Relaxed surfaces of SbCu2Rh3 (P-62m)

Miller indices refer to the conventional cell with roughly a = 4.7 Å, c = 4.3 Å. A slab's termination, or an adsorbate's site, needn't be the most stable one. Unless it was free, the lattice is the bulk crystal's, which may come from another functional.

A (11-20) slab (10 Cu, 15 Rh and 5 Sb atoms), relaxed in r2SCAN+rVV10 with the first 12 atoms held:
30
Lattice="4.2298 0 0 0 8.2701 0 0 0 24.7014" pbc="T T F"
Sb 0 0 10.369
Cu 0 2.757 10.369
Cu 0 5.513 10.369
Rh 2.115 2.729 11.945
Rh 2.115 5.541 11.945
Rh 2.115 0 11.993
Cu 0 1.378 12.757
Sb 0 4.135 12.757
Cu 0 6.892 12.757
Rh 2.115 1.406 14.332
Rh 2.115 6.864 14.332
Rh 2.115 4.135 14.38
Rh 2.115 2.623 7.33
Rh 2.115 5.647 7.33
Rh 2.115 0 7.38
Sb 0 4.135 7.674
Cu 0 1.289 7.888
Cu 0 6.981 7.888
Rh 2.115 1.417 9.6
Rh 2.115 4.135 9.581
Rh 2.115 6.853 9.6
Sb 0 0 15.125
Cu 0 2.781 15.163
Cu 0 5.489 15.163
Rh 2.115 0 16.74
Rh 2.115 2.727 16.711
Rh 2.115 5.543 16.711
Cu 0 1.343 17.446
Cu 0 6.927 17.446
Sb 0 4.135 17.558

A (0001) slab (8 Cu, 12 Rh and 4 Sb atoms), relaxed in r2SCAN+rVV10 with the first 12 atoms held:
24
Lattice="4.7747 0 0 -2.3874 4.1351 0 0 0 29.1444" pbc="T T F"
Sb 0 0 11.4
Cu 2.387 1.378 11.4
Cu 0 2.757 11.4
Rh 1.624 0 13.515
Rh -0.812 1.406 13.515
Rh 1.575 2.729 13.515
Sb 0 0 15.63
Cu 2.387 1.378 15.63
Cu 0 2.757 15.63
Rh 1.624 0 17.745
Rh -0.812 1.406 17.745
Rh 1.575 2.729 17.745
Sb 0 0 7.084
Cu 2.387 1.378 7.206
Cu 0 2.757 7.206
Rh 1.615 0 9.294
Rh -0.807 1.398 9.294
Rh 1.58 2.737 9.294
Sb 0 0 19.869
Cu 2.387 1.378 19.852
Cu 0 2.757 19.852
Rh 1.602 0 21.905
Rh -0.801 1.388 21.905
Rh 1.586 2.747 21.905

A (11-21) slab (10 Cu, 15 Rh and 5 Sb atoms), relaxed in r2SCAN+rVV10 with the first 6 atoms held:
30
Lattice="6.3788 0 0 1.0178 6.2971 0 0 0 23.0308" pbc="T T F"
Cu 2.805 0.578 11.328
Cu 1.018 2.677 11.328
Sb 5.61 4.776 11.328
Rh 5.386 1.002 11.661
Rh 3.599 3.064 11.703
Rh 1.849 5.158 11.661
Sb 7.391 6.293 7.059
Cu 4.521 2.112 7.225
Cu 2.807 4.126 7.225
Rh 2.609 0.295 7.586
Rh 0.708 2.528 7.586
Rh 5.384 4.584 7.602
Cu 4.626 0.286 9.226
Sb 2.788 2.373 9.22
Cu 1.021 4.521 9.226
Rh 0.789 0.672 9.608
Rh 5.421 2.778 9.6
Rh 3.607 4.909 9.6
Sb 1.013 0.862 13.388
Cu 5.568 2.971 13.385
Cu 3.821 5.022 13.385
Rh 3.649 1.259 13.779
Rh 1.825 3.402 13.779
Rh 6.399 5.448 13.811
Cu 5.585 1.037 15.576
Cu 1.914 5.348 15.576
Rh 1.742 1.483 15.743
Sb 3.755 3.197 15.714
Rh 6.348 3.548 15.676
Rh 4.515 5.7 15.676

A (10-10) slab (16 Cu, 24 Rh and 8 Sb atoms), relaxed in r2SCAN+rVV10:
48
Lattice="4.2298 0 0 0 9.5495 0 0 0 30.8802" pbc="T T F"
Sb 0 9.509 7.279
Rh 2.115 7.915 7.361
Cu 0 2.423 8.548
Cu 0 7.055 8.545
Rh 2.115 0.847 8.618
Rh 2.115 5.656 8.652
Cu 0 4.742 9.688
Rh 2.115 3.259 9.853
Rh 2.115 7.945 9.952
Cu 0 9.537 9.962
Rh 2.115 0.771 11.304
Sb 0 2.43 11.26
Rh 2.115 5.521 11.306
Sb 0 7.133 11.354
Cu 0 0.016 12.661
Rh 2.115 3.201 12.698
Cu 0 4.766 12.699
Rh 2.115 7.977 12.739
Rh 2.115 0.813 14.019
Cu 0 2.393 14.036
Rh 2.115 5.587 14.039
Cu 0 7.166 14.091
Sb 0 0.007 15.425
Rh 2.115 3.149 15.411
Sb 0 4.782 15.455
Rh 2.115 7.924 15.469
Rh 2.115 0.812 16.842
Cu 0 2.391 16.789
Cu 0 7.168 16.844
Rh 2.115 5.587 16.861
Rh 2.115 3.202 18.141
Cu 0 4.791 18.219
Rh 2.115 7.976 18.182
Cu 0 9.541 18.181
Sb 0 2.358 19.527
Rh 2.115 0.746 19.574
Rh 2.115 5.546 19.577
Sb 0 7.205 19.621
Rh 2.115 3.171 20.928
Cu 0 4.762 20.918
Rh 2.115 8.034 21.027
Cu 0 9.517 21.192
Rh 2.115 0.881 22.228
Cu 0 2.281 22.335
Rh 2.115 5.621 22.262
Cu 0 7.198 22.332
Rh 2.115 3.141 23.52
Sb 0 4.734 23.601

A (21-30) slab (14 Cu, 21 Rh and 7 Sb atoms), relaxed in r2SCAN+rVV10 with the first 16 atoms held:
42
Lattice="4.2298 0 0 0 12.6328 0 0 0 25.2909" pbc="T T F"
Sb 0 9.023 10.827
Rh 2.115 4.819 10.859
Rh 2.115 2.13 11.327
Cu 0 6.316 11.348
Cu 0 3.609 11.869
Rh 2.115 12.001 11.859
Sb 0 0.902 12.39
Rh 2.115 9.33 12.422
Rh 2.115 6.642 12.89
Cu 0 10.828 12.911
Rh 2.115 3.88 13.422
Cu 0 8.121 13.432
Rh 2.115 1.209 13.985
Sb 0 5.414 13.953
Cu 0 2.707 14.474
Rh 2.115 11.153 14.453
Rh 2.115 11.015 7.332
Sb 0 12.574 7.629
Rh 2.115 8.472 7.899
Cu 0 9.85 8.18
Rh 2.115 5.906 8.337
Cu 0 7.313 8.649
Rh 2.115 2.993 8.871
Sb 0 4.512 8.972
Rh 2.115 0.343 9.259
Cu 0 1.775 9.754
Rh 2.115 10.269 9.807
Cu 0 11.778 10.261
Rh 2.115 7.493 10.367
Cu 0 0.029 15.006
Rh 2.115 8.333 15.026
Sb 0 9.896 15.435
Rh 2.115 5.713 15.59
Rh 2.115 3.022 16.01
Cu 0 7.027 16.206
Rh 2.115 0.237 16.548
Cu 0 4.498 16.545
Rh 2.115 10.179 17.05
Sb 0 1.788 17.094
Rh 2.115 7.583 17.491
Cu 0 11.634 17.473
Cu 0 8.957 17.89
